Relaxed structures from a DFT study of Li on Ru's site at the coherent twin boundary on (10-11) in Ru (P63/mmc)

They can include metastable forms and reference structures, such as a clean host or a free molecule. Learned potentials proposed many of the starting structures, and made any amorphous part.

A guest at one site (LiRu251), relaxed in r2SCAN:
252
Lattice="0 -9.7272 0 9.465 4.8636 0 0 0 37.0777" pbc="T T T"
Ru -0.001 -4.648 0.81
Ru 2.705 -4.648 0.81
Ru 5.408 -4.648 0.81
Ru 8.113 -4.647 0.81
Ru 1.352 0.217 0.81
Ru 4.056 0.217 0.81
Ru 6.762 0.215 0.81
Ru 0 -7.267 1.149
Ru 2.705 -7.267 1.149
Ru 1.352 -2.403 1.152
Ru 4.056 -2.404 1.153
Ru 6.761 -2.402 1.151
Ru 5.409 2.461 1.151
Ru 8.113 2.459 1.153
Ru 1.352 -5.776 2.854
Ru 4.056 -5.772 2.864
Ru 6.76 -5.772 2.86
Ru 0 -0.908 2.858
Ru 2.704 -0.908 2.858
Ru 5.409 -0.909 2.86
Ru 8.113 -0.908 2.864
Ru 1.352 -8.388 3.21
Ru 0.001 -3.531 3.203
Ru 2.703 -3.531 3.203
Ru 5.409 -3.528 3.204
Ru 8.112 -3.533 3.207
Ru 4.057 1.33 3.207
Ru 6.761 1.336 3.204
Ru 0.004 -6.91 4.928
Ru 2.7 -6.91 4.928
Ru 5.408 -6.913 4.926
Ru 1.352 -2.044 4.924
Ru 4.056 -2.037 4.926
Ru 6.761 -2.049 4.926
Ru 8.114 2.827 4.926
Ru 6.76 -4.659 5.245
Ru 5.409 0.205 5.245
Ru 0.001 -9.521 5.25
Ru 1.352 -4.655 5.253
Ru 4.041 -4.67 5.263
Ru 2.703 0.206 5.25
Ru 8.128 0.194 5.263
Ru 0.003 -3.166 6.948
Ru 2.701 -3.166 6.948
Ru 5.411 -3.176 6.948
Ru 8.125 -3.164 6.948
Ru 4.044 1.699 6.948
Ru 6.758 1.687 6.948
Ru 1.352 -8.051 6.975
Ru 5.409 -5.753 7.334
Ru 2.716 -5.745 7.316
Ru 4.063 -0.897 7.322
Ru 6.76 -0.889 7.334
Ru 9.454 -0.881 7.316
Ru 8.107 3.966 7.322
Ru 1.352 -0.867 7.353
Ru 0.045 -9.194 9.217
Li 1.352 -6.892 9.217
Ru 4.038 -6.948 9.217
Ru 1.352 -4.286 9.217
Ru 4.052 -4.331 9.217
Ru 6.76 -4.321 9.217
Ru 2.718 -2.077 9.217
Ru 5.416 -2.075 9.217
Ru 8.132 -2.084 9.217
Ru 2.659 0.533 9.217
Ru 5.41 0.543 9.217
Ru 8.118 0.532 9.217
Ru 6.753 2.789 9.217
Ru 9.451 2.786 9.217
Ru 5.409 -5.753 11.099
Ru 2.716 -5.745 11.117
Ru 1.352 -0.867 11.08
Ru 4.063 -0.897 11.111
Ru 6.76 -0.889 11.099
Ru 9.454 -0.881 11.117
Ru 8.107 3.966 11.111
Ru 1.352 -8.051 11.459
Ru 0.003 -3.166 11.485
Ru 2.701 -3.166 11.485
Ru 5.411 -3.176 11.485
Ru 8.125 -3.164 11.485
Ru 4.044 1.699 11.485
Ru 6.758 1.687 11.485
Ru 0.001 -9.521 13.183
Ru 1.352 -4.655 13.18
Ru 4.041 -4.67 13.17
Ru 6.76 -4.659 13.188
Ru 2.703 0.206 13.183
Ru 5.409 0.205 13.188
Ru 8.128 0.194 13.17
Ru 0.004 -6.91 13.505
Ru 2.7 -6.91 13.505
Ru 5.408 -6.913 13.508
Ru 1.352 -2.044 13.51
Ru 4.056 -2.037 13.507
Ru 6.761 -2.049 13.508
Ru 8.114 2.827 13.507
Ru 1.352 -8.388 15.223
Ru 0.001 -3.531 15.23
Ru 2.703 -3.531 15.23
Ru 5.409 -3.528 15.229
Ru 8.112 -3.533 15.226
Ru 4.057 1.33 15.226
Ru 6.761 1.336 15.229
Ru 1.352 -5.776 15.579
Ru 4.056 -5.772 15.569
Ru 6.76 -5.772 15.574
Ru 0 -0.908 15.575
Ru 2.704 -0.908 15.575
Ru 5.409 -0.909 15.574
Ru 8.113 -0.908 15.569
Ru 0 -7.267 17.284
Ru 2.705 -7.267 17.284
Ru 1.352 -2.403 17.282
Ru 4.056 -2.404 17.28
Ru 6.761 -2.402 17.282
Ru 5.409 2.461 17.282
Ru 8.113 2.459 17.28
Ru -0.001 -4.648 17.624
Ru 2.705 -4.648 17.624
Ru 5.408 -4.648 17.624
Ru 8.113 -4.647 17.623
Ru 1.352 0.217 17.623
Ru 4.056 0.217 17.623
Ru 6.762 0.215 17.624
Ru 1.352 -6.138 19.338
Ru 4.057 -6.138 19.337
Ru 6.761 -6.137 19.339
Ru 0.001 -1.274 19.339
Ru 2.704 -1.274 19.339
Ru 5.409 -1.274 19.339
Ru 8.112 -1.274 19.337
Ru -0.001 -8.383 19.68
Ru 1.352 -3.519 19.678
Ru 4.056 -3.519 19.678
Ru 6.76 -3.518 19.68
Ru 2.705 1.344 19.68
Ru 5.409 1.346 19.68
Ru 8.113 1.345 19.678
Ru 0 -5.012 21.388
Ru 2.704 -5.012 21.388
Ru 5.408 -5.013 21.388
Ru 8.112 -5.013 21.386
Ru 1.352 -0.15 21.388
Ru 4.057 -0.15 21.386
Ru 6.761 -0.15 21.388
Ru 1.352 -7.255 21.734
Ru 4.056 -7.256 21.733
Ru 0 -2.392 21.735
Ru 2.705 -2.392 21.735
Ru 5.409 -2.392 21.734
Ru 8.113 -2.392 21.733
Ru 6.761 2.471 21.734
Ru 0 -8.741 23.457
Ru 1.352 -3.879 23.455
Ru 4.057 -3.878 23.456
Ru 6.761 -3.878 23.456
Ru 2.704 0.986 23.457
Ru 5.408 0.986 23.456
Ru 8.113 0.986 23.456
Ru 0 -6.124 23.777
Ru 2.704 -6.124 23.777
Ru 5.409 -6.124 23.777
Ru 1.352 -1.261 23.776
Ru 4.056 -1.26 23.776
Ru 6.761 -1.261 23.777
Ru 8.113 3.603 23.776
Ru 1.352 -7.614 25.477
Ru 4.057 -7.614 25.477
Ru 0 -2.75 25.478
Ru 2.704 -2.75 25.478
Ru 5.408 -2.751 25.477
Ru 8.113 -2.751 25.477
Ru 6.761 2.113 25.477
Ru 1.352 -5.036 25.867
Ru 4.056 -5.036 25.868
Ru 6.761 -5.036 25.868
Ru 0 -0.172 25.868
Ru 2.704 -0.172 25.868
Ru 5.409 -0.172 25.868
Ru 8.113 -0.172 25.868
Ru 1.352 -8.706 27.756
Ru 0 -6.465 27.756
Ru 2.704 -6.465 27.756
Ru 5.408 -6.465 27.756
Ru 0 -3.842 27.756
Ru 2.704 -3.842 27.756
Ru 5.409 -3.842 27.756
Ru 8.113 -3.842 27.756
Ru 1.352 -1.602 27.756
Ru 4.056 -1.601 27.756
Ru 6.761 -1.602 27.756
Ru 4.056 1.022 27.756
Ru 6.76 1.022 27.756
Ru 8.113 3.262 27.756
Ru 1.352 -5.036 29.644
Ru 4.056 -5.036 29.643
Ru 6.761 -5.036 29.643
Ru 0 -0.172 29.643
Ru 2.704 -0.172 29.643
Ru 5.409 -0.172 29.643
Ru 8.113 -0.172 29.643
Ru 1.352 -7.614 30.034
Ru 4.057 -7.614 30.034
Ru 0 -2.75 30.033
Ru 2.704 -2.75 30.033
Ru 5.408 -2.751 30.034
Ru 8.113 -2.751 30.034
Ru 6.761 2.113 30.034
Ru 0 -6.124 31.734
Ru 2.704 -6.124 31.734
Ru 5.409 -6.124 31.734
Ru 1.352 -1.261 31.735
Ru 4.056 -1.26 31.735
Ru 6.761 -1.261 31.734
Ru 8.113 3.603 31.735
Ru 0 -8.741 32.055
Ru 1.352 -3.879 32.056
Ru 4.057 -3.878 32.055
Ru 6.761 -3.878 32.055
Ru 2.704 0.986 32.055
Ru 5.408 0.986 32.055
Ru 8.113 0.986 32.055
Ru 1.352 -7.255 33.777
Ru 4.056 -7.256 33.778
Ru 0 -2.392 33.776
Ru 2.705 -2.392 33.776
Ru 5.409 -2.392 33.777
Ru 8.113 -2.392 33.778
Ru 6.761 2.471 33.777
Ru 0 -5.012 34.123
Ru 2.704 -5.012 34.123
Ru 5.408 -5.013 34.123
Ru 8.112 -5.013 34.125
Ru 1.352 -0.15 34.124
Ru 4.057 -0.15 34.125
Ru 6.761 -0.15 34.123
Ru -0.001 -8.383 35.831
Ru 1.352 -3.519 35.833
Ru 4.056 -3.519 35.833
Ru 6.76 -3.518 35.831
Ru 2.705 1.344 35.831
Ru 5.409 1.346 35.831
Ru 8.113 1.345 35.833
Ru 1.352 -6.138 36.173
Ru 4.057 -6.138 36.174
Ru 6.761 -6.137 36.172
Ru 0.001 -1.274 36.172
Ru 2.704 -1.274 36.172
Ru 5.409 -1.274 36.172
Ru 8.112 -1.274 36.174

A guest at one site (LiRu251), relaxed in r2SCAN:
252
Lattice="0 -9.7272 0 9.465 4.8636 0 0 0 37.0777" pbc="T T T"
Ru 0 -4.648 0.803
Ru 2.704 -4.647 0.805
Ru 5.408 -4.648 0.803
Ru 8.112 -4.648 0.801
Ru 1.352 0.216 0.801
Ru 4.056 0.216 0.801
Ru 6.761 0.216 0.801
Ru 0 -7.266 1.144
Ru 2.704 -7.265 1.145
Ru 1.352 -2.405 1.143
Ru 4.056 -2.405 1.143
Ru 6.761 -2.403 1.143
Ru 5.409 2.461 1.144
Ru 8.112 2.46 1.143
Ru 1.35 -5.776 2.847
Ru 4.059 -5.776 2.847
Ru 6.761 -5.773 2.851
Ru 0 -0.911 2.851
Ru 2.704 -0.901 2.854
Ru 5.409 -0.911 2.851
Ru 8.113 -0.91 2.851
Ru 1.35 -8.397 3.194
Ru -0.001 -3.533 3.196
Ru 2.704 -3.521 3.203
Ru 5.409 -3.533 3.196
Ru 8.114 -3.529 3.199
Ru 4.058 1.33 3.194
Ru 6.759 1.334 3.199
Ru 0.005 -6.912 4.928
Ru 2.704 -6.901 4.915
Ru 5.403 -6.912 4.928
Ru 1.348 -2.045 4.911
Ru 4.061 -2.045 4.911
Ru 6.759 -2.044 4.914
Ru 8.114 2.819 4.914
Ru 1.352 -4.66 5.235
Ru 4.057 -4.66 5.235
Ru 6.76 -4.66 5.241
Ru 9.46 -4.661 5.235
Ru 2.704 0.204 5.246
Ru 5.414 0.202 5.235
Ru 8.114 0.203 5.241
Ru 1.348 -8.032 6.93
Ru 0.001 -3.172 6.94
Ru 2.704 -3.166 6.94
Ru 5.408 -3.172 6.94
Ru 8.117 -3.169 6.946
Ru 4.061 1.696 6.93
Ru 6.757 1.695 6.946
Ru 2.704 -5.758 7.323
Ru 5.41 -5.74 7.337
Ru 1.356 -0.918 7.3
Ru 4.053 -0.918 7.3
Ru 6.757 -0.881 7.326
Ru 9.464 -0.877 7.337
Ru 8.117 3.982 7.326
Ru 1.377 -6.935 9.217
Ru 4.032 -6.935 9.217
Ru 1.354 -4.308 9.217
Ru 4.055 -4.308 9.217
Ru 6.782 -4.309 9.217
Ru 9.452 -4.306 9.217
Ru 0.006 -2.063 9.217
Ru 2.704 -2.068 9.217
Ru 5.402 -2.063 9.217
Ru 8.11 -2.065 9.217
Li 2.704 0.552 9.217
Ru 5.421 0.557 9.217
Ru 8.092 0.555 9.217
Ru 6.763 2.798 9.217
Ru 2.704 -5.758 11.111
Ru 5.41 -5.74 11.096
Ru 1.356 -0.918 11.133
Ru 4.053 -0.918 11.133
Ru 6.757 -0.881 11.108
Ru 9.464 -0.877 11.096
Ru 8.117 3.982 11.108
Ru 1.348 -8.032 11.503
Ru 0.001 -3.172 11.493
Ru 2.704 -3.166 11.494
Ru 5.408 -3.172 11.493
Ru 8.117 -3.169 11.487
Ru 4.061 1.696 11.503
Ru 6.757 1.695 11.487
Ru 1.352 -4.66 13.199
Ru 4.057 -4.66 13.199
Ru 6.76 -4.66 13.193
Ru 9.46 -4.661 13.199
Ru 2.704 0.204 13.187
Ru 5.414 0.202 13.199
Ru 8.114 0.203 13.193
Ru 0.005 -6.912 13.505
Ru 2.704 -6.901 13.518
Ru 5.403 -6.912 13.505
Ru 1.348 -2.045 13.522
Ru 4.061 -2.045 13.522
Ru 6.759 -2.044 13.519
Ru 8.114 2.819 13.519
Ru 1.35 -8.397 15.239
Ru -0.001 -3.533 15.238
Ru 2.704 -3.521 15.23
Ru 5.409 -3.533 15.238
Ru 8.114 -3.529 15.235
Ru 4.058 1.33 15.239
Ru 6.759 1.334 15.235
Ru 1.35 -5.776 15.586
Ru 4.059 -5.776 15.586
Ru 6.761 -5.773 15.583
Ru 0 -0.911 15.583
Ru 2.704 -0.901 15.579
Ru 5.409 -0.911 15.583
Ru 8.113 -0.91 15.583
Ru 0 -7.266 17.29
Ru 2.704 -7.265 17.289
Ru 1.352 -2.405 17.29
Ru 4.056 -2.405 17.29
Ru 6.761 -2.403 17.29
Ru 5.409 2.461 17.29
Ru 8.112 2.46 17.29
Ru 0 -4.648 17.63
Ru 2.704 -4.647 17.629
Ru 5.408 -4.648 17.63
Ru 8.112 -4.648 17.632
Ru 1.352 0.216 17.632
Ru 4.056 0.216 17.632
Ru 6.761 0.216 17.632
Ru 1.352 -6.139 19.345
Ru 4.057 -6.139 19.345
Ru 6.761 -6.138 19.345
Ru 0 -1.275 19.344
Ru 2.704 -1.273 19.343
Ru 5.409 -1.275 19.344
Ru 8.113 -1.274 19.345
Ru 0 -8.383 19.684
Ru 1.352 -3.519 19.686
Ru 4.056 -3.519 19.686
Ru 6.761 -3.519 19.686
Ru 2.704 1.344 19.685
Ru 5.409 1.344 19.684
Ru 8.113 1.344 19.686
Ru 0 -5.014 21.392
Ru 2.704 -5.012 21.392
Ru 5.408 -5.014 21.392
Ru 8.113 -5.014 21.392
Ru 1.352 -0.151 21.392
Ru 4.057 -0.151 21.392
Ru 6.76 -0.15 21.392
Ru 1.353 -7.256 21.739
Ru 4.055 -7.256 21.739
Ru 0 -2.392 21.738
Ru 2.704 -2.392 21.738
Ru 5.409 -2.392 21.738
Ru 8.113 -2.392 21.739
Ru 6.761 2.471 21.739
Ru 0 -8.742 23.459
Ru 1.352 -3.878 23.459
Ru 4.056 -3.878 23.459
Ru 6.761 -3.878 23.459
Ru 2.704 0.986 23.46
Ru 5.408 0.985 23.459
Ru 8.113 0.985 23.459
Ru 0 -6.125 23.78
Ru 2.704 -6.125 23.779
Ru 5.409 -6.125 23.78
Ru 1.352 -1.261 23.78
Ru 4.056 -1.261 23.78
Ru 6.761 -1.261 23.78
Ru 8.113 3.602 23.78
Ru 1.352 -7.615 25.479
Ru 4.057 -7.615 25.479
Ru 0 -2.751 25.479
Ru 2.704 -2.751 25.479
Ru 5.408 -2.751 25.479
Ru 8.113 -2.751 25.479
Ru 6.761 2.113 25.479
Ru 1.352 -5.036 25.869
Ru 4.057 -5.036 25.869
Ru 6.761 -5.037 25.869
Ru 0 -0.173 25.869
Ru 2.704 -0.173 25.869
Ru 5.409 -0.173 25.869
Ru 8.113 -0.173 25.869
Ru 1.352 -8.706 27.756
Ru 0 -6.466 27.756
Ru 2.704 -6.466 27.756
Ru 5.409 -6.466 27.756
Ru 0 -3.842 27.756
Ru 2.704 -3.843 27.756
Ru 5.409 -3.842 27.756
Ru 8.113 -3.843 27.756
Ru 1.353 -1.602 27.756
Ru 4.056 -1.602 27.756
Ru 6.761 -1.603 27.756
Ru 4.057 1.021 27.756
Ru 6.76 1.021 27.756
Ru 8.112 3.261 27.756
Ru 1.352 -5.036 29.642
Ru 4.057 -5.036 29.642
Ru 6.761 -5.037 29.642
Ru 0 -0.173 29.642
Ru 2.704 -0.173 29.642
Ru 5.409 -0.173 29.642
Ru 8.113 -0.173 29.642
Ru 1.352 -7.615 30.032
Ru 4.057 -7.615 30.032
Ru 0 -2.751 30.032
Ru 2.704 -2.751 30.032
Ru 5.408 -2.751 30.032
Ru 8.113 -2.751 30.032
Ru 6.761 2.113 30.032
Ru 0 -6.125 31.732
Ru 2.704 -6.125 31.732
Ru 5.409 -6.125 31.732
Ru 1.352 -1.261 31.731
Ru 4.056 -1.261 31.731
Ru 6.761 -1.261 31.731
Ru 8.113 3.602 31.731
Ru 0 -8.742 32.052
Ru 1.352 -3.878 32.052
Ru 4.056 -3.878 32.052
Ru 6.761 -3.878 32.052
Ru 2.704 0.986 32.051
Ru 5.408 0.985 32.052
Ru 8.113 0.985 32.052
Ru 1.353 -7.256 33.772
Ru 4.055 -7.256 33.772
Ru 0 -2.392 33.773
Ru 2.704 -2.392 33.773
Ru 5.409 -2.392 33.773
Ru 8.113 -2.392 33.772
Ru 6.761 2.471 33.772
Ru 0 -5.014 34.119
Ru 2.704 -5.012 34.119
Ru 5.408 -5.014 34.119
Ru 8.113 -5.014 34.119
Ru 1.352 -0.151 34.119
Ru 4.057 -0.151 34.119
Ru 6.76 -0.15 34.119
Ru 0 -8.383 35.827
Ru 1.352 -3.519 35.826
Ru 4.056 -3.519 35.826
Ru 6.761 -3.519 35.825
Ru 2.704 1.344 35.826
Ru 5.409 1.344 35.827
Ru 8.113 1.344 35.825
Ru 1.352 -6.139 36.167
Ru 4.057 -6.139 36.167
Ru 6.761 -6.138 36.166
Ru 0 -1.275 36.167
Ru 2.704 -1.273 36.168
Ru 5.409 -1.275 36.167
Ru 8.113 -1.274 36.166

A guest at one site (LiRu251), relaxed in r2SCAN:
252
Lattice="0 -9.7272 0 9.465 4.8636 0 0 0 37.0777" pbc="T T T"
Ru 0 -4.651 0.81
Ru 2.704 -4.653 0.804
Ru 5.409 -4.651 0.81
Ru 8.112 -4.652 0.809
Ru 1.352 0.211 0.805
Ru 4.056 0.211 0.805
Ru 6.761 0.212 0.809
Ru 1.352 -2.411 1.146
Ru 4.056 -2.411 1.146
Ru 6.759 -2.406 1.149
Ru 9.463 -2.408 1.149
Ru 5.41 2.455 1.149
Ru 8.115 2.458 1.149
Ru 2.704 -7.265 1.151
Ru 1.353 -5.781 2.852
Ru 4.055 -5.781 2.852
Ru 6.763 -5.775 2.855
Ru 0 -0.908 2.862
Ru 2.704 -0.91 2.852
Ru 5.408 -0.908 2.862
Ru 8.111 -0.912 2.855
Ru 1.349 -8.401 3.2
Ru 0.011 -3.543 3.211
Ru 2.704 -3.526 3.209
Ru 5.398 -3.543 3.211
Ru 8.114 -3.53 3.202
Ru 4.059 1.326 3.2
Ru 6.759 1.334 3.202
Ru 0.007 -6.905 4.934
Ru 2.704 -6.933 4.922
Ru 5.402 -6.905 4.934
Ru 1.354 -2.047 4.924
Ru 4.055 -2.047 4.924
Ru 6.762 -2.047 4.921
Ru 8.112 2.817 4.921
Ru 1.351 -4.665 5.239
Ru 4.058 -4.665 5.239
Ru 6.762 -4.663 5.241
Ru 9.464 -4.666 5.246
Ru 2.704 0.207 5.247
Ru 5.41 0.198 5.246
Ru 8.112 0.201 5.241
Ru 1.363 -8.044 6.928
Ru 0.007 -3.183 6.941
Ru 5.402 -3.183 6.941
Ru 8.11 -3.171 6.945
Ru 4.046 1.683 6.928
Ru 6.764 1.692 6.945
Ru 2.704 -3.134 6.966
Li 2.704 -5.686 7.304
Ru 5.417 -5.746 7.334
Ru 1.35 -0.885 7.331
Ru 4.058 -0.885 7.331
Ru 6.777 -0.883 7.328
Ru 9.456 -0.882 7.334
Ru 8.097 3.98 7.328
Ru 0.003 -9.177 9.214
Ru 1.391 -6.927 9.185
Ru 4.018 -6.927 9.185
Ru 6.754 -4.321 9.224
Ru 2.704 -2.076 9.222
Ru 5.421 -2.064 9.215
Ru 8.112 -2.081 9.217
Ru 5.405 0.55 9.214
Ru 8.119 0.542 9.224
Ru 2.704 0.556 9.229
Ru 6.762 2.783 9.217
Ru 9.453 2.8 9.215
Ru 1.351 -4.284 9.269
Ru 4.058 -4.284 9.269
Ru 0.004 -5.757 11.097
Ru 5.405 -5.757 11.097
Ru 2.704 -5.73 11.086
Ru 1.344 -0.884 11.101
Ru 4.064 -0.884 11.101
Ru 6.756 -0.883 11.106
Ru 8.118 3.981 11.106
Ru 1.352 -8.029 11.472
Ru 0.004 -3.178 11.479
Ru 2.704 -3.163 11.496
Ru 5.405 -3.178 11.479
Ru 8.113 -3.164 11.493
Ru 4.057 1.698 11.472
Ru 6.76 1.699 11.493
Ru 0.001 -9.523 13.189
Ru 1.351 -4.661 13.194
Ru 4.058 -4.661 13.194
Ru 6.757 -4.657 13.188
Ru 2.704 0.219 13.178
Ru 5.408 0.204 13.189
Ru 8.117 0.206 13.188
Ru 0 -6.907 13.508
Ru 2.704 -6.902 13.505
Ru 5.408 -6.907 13.508
Ru 1.351 -2.04 13.515
Ru 4.057 -2.04 13.515
Ru 6.76 -2.039 13.513
Ru 8.113 2.824 13.513
Ru 1.352 -8.39 15.23
Ru 0.001 -3.528 15.232
Ru 2.704 -3.527 15.231
Ru 5.407 -3.528 15.232
Ru 8.112 -3.528 15.231
Ru 4.057 1.338 15.23
Ru 6.762 1.335 15.231
Ru 1.353 -5.77 15.579
Ru 4.056 -5.77 15.579
Ru 6.76 -5.77 15.578
Ru 0.001 -0.905 15.576
Ru 2.704 -0.905 15.573
Ru 5.408 -0.905 15.576
Ru 8.114 -0.906 15.578
Ru 0 -7.266 17.285
Ru 2.704 -7.264 17.285
Ru 1.352 -2.401 17.285
Ru 4.056 -2.401 17.285
Ru 6.761 -2.4 17.286
Ru 5.408 2.462 17.285
Ru 8.113 2.463 17.286
Ru 0 -4.646 17.626
Ru 2.704 -4.647 17.627
Ru 5.409 -4.646 17.626
Ru 8.112 -4.646 17.627
Ru 1.353 0.218 17.626
Ru 4.056 0.218 17.626
Ru 6.761 0.218 17.627
Ru 1.352 -6.137 19.341
Ru 4.057 -6.137 19.341
Ru 6.761 -6.136 19.341
Ru 0 -1.273 19.34
Ru 2.704 -1.272 19.34
Ru 5.409 -1.273 19.34
Ru 8.113 -1.273 19.341
Ru 0 -8.381 19.681
Ru 1.353 -3.517 19.682
Ru 4.056 -3.517 19.682
Ru 6.761 -3.517 19.682
Ru 2.704 1.346 19.681
Ru 5.409 1.346 19.681
Ru 8.113 1.346 19.682
Ru 0 -5.013 21.389
Ru 2.704 -5.013 21.39
Ru 5.408 -5.013 21.389
Ru 8.113 -5.013 21.389
Ru 1.352 -0.149 21.389
Ru 4.056 -0.149 21.389
Ru 6.761 -0.149 21.389
Ru 1.352 -7.255 21.736
Ru 4.056 -7.255 21.736
Ru 0 -2.391 21.736
Ru 2.704 -2.392 21.735
Ru 5.409 -2.391 21.736
Ru 8.113 -2.391 21.736
Ru 6.76 2.472 21.736
Ru 0 -8.741 23.458
Ru 1.352 -3.877 23.457
Ru 4.056 -3.877 23.457
Ru 6.761 -3.878 23.458
Ru 2.704 0.986 23.458
Ru 5.408 0.986 23.458
Ru 8.113 0.986 23.458
Ru 0 -6.124 23.778
Ru 2.704 -6.125 23.778
Ru 5.409 -6.124 23.778
Ru 1.352 -1.26 23.778
Ru 4.056 -1.26 23.778
Ru 6.761 -1.261 23.778
Ru 8.113 3.603 23.778
Ru 1.352 -7.615 25.478
Ru 4.056 -7.615 25.478
Ru 0 -2.751 25.478
Ru 2.704 -2.752 25.478
Ru 5.408 -2.751 25.478
Ru 8.113 -2.751 25.478
Ru 6.761 2.113 25.478
Ru 1.352 -5.036 25.868
Ru 4.056 -5.036 25.868
Ru 6.761 -5.036 25.868
Ru 0 -0.173 25.869
Ru 2.704 -0.173 25.869
Ru 5.409 -0.173 25.869
Ru 8.113 -0.173 25.868
Ru 1.352 -8.707 27.755
Ru 0 -6.467 27.756
Ru 2.704 -6.467 27.756
Ru 5.408 -6.467 27.756
Ru 0 -3.843 27.756
Ru 2.704 -3.843 27.756
Ru 5.408 -3.843 27.756
Ru 8.113 -3.843 27.756
Ru 1.352 -1.603 27.755
Ru 4.057 -1.603 27.755
Ru 6.761 -1.603 27.755
Ru 4.057 1.02 27.755
Ru 6.761 1.021 27.756
Ru 8.113 3.261 27.755
Ru 1.352 -5.038 29.642
Ru 4.056 -5.038 29.642
Ru 6.761 -5.038 29.643
Ru 0 -0.174 29.643
Ru 2.704 -0.175 29.643
Ru 5.409 -0.174 29.643
Ru 8.113 -0.174 29.643
Ru 1.352 -7.616 30.033
Ru 4.056 -7.616 30.033
Ru 0 -2.753 30.034
Ru 2.704 -2.754 30.035
Ru 5.409 -2.753 30.034
Ru 8.113 -2.753 30.034
Ru 6.761 2.11 30.034
Ru 0 -6.127 31.734
Ru 2.704 -6.127 31.734
Ru 5.408 -6.127 31.734
Ru 1.352 -1.263 31.733
Ru 4.057 -1.263 31.733
Ru 6.761 -1.264 31.733
Ru 8.113 3.6 31.733
Ru 0 -8.744 32.054
Ru 1.353 -3.88 32.054
Ru 4.056 -3.88 32.054
Ru 6.761 -3.881 32.054
Ru 2.704 0.983 32.054
Ru 5.409 0.983 32.054
Ru 8.113 0.983 32.054
Ru 1.352 -7.259 33.774
Ru 4.057 -7.259 33.774
Ru 0 -2.395 33.777
Ru 2.704 -2.395 33.776
Ru 5.408 -2.395 33.777
Ru 8.113 -2.395 33.775
Ru 6.761 2.469 33.775
Ru -0.001 -5.017 34.123
Ru 2.704 -5.016 34.122
Ru 5.409 -5.017 34.123
Ru 8.113 -5.017 34.121
Ru 1.352 -0.154 34.122
Ru 4.056 -0.154 34.122
Ru 6.761 -0.153 34.121
Ru 0 -8.385 35.83
Ru 1.351 -3.523 35.829
Ru 4.057 -3.523 35.829
Ru 6.761 -3.523 35.83
Ru 2.704 1.34 35.83
Ru 5.409 1.342 35.83
Ru 8.113 1.341 35.83
Ru 1.352 -6.142 36.17
Ru 4.057 -6.142 36.17
Ru 6.761 -6.141 36.17
Ru 0 -1.279 36.173
Ru 2.704 -1.279 36.171
Ru 5.408 -1.279 36.173
Ru 8.112 -1.278 36.17
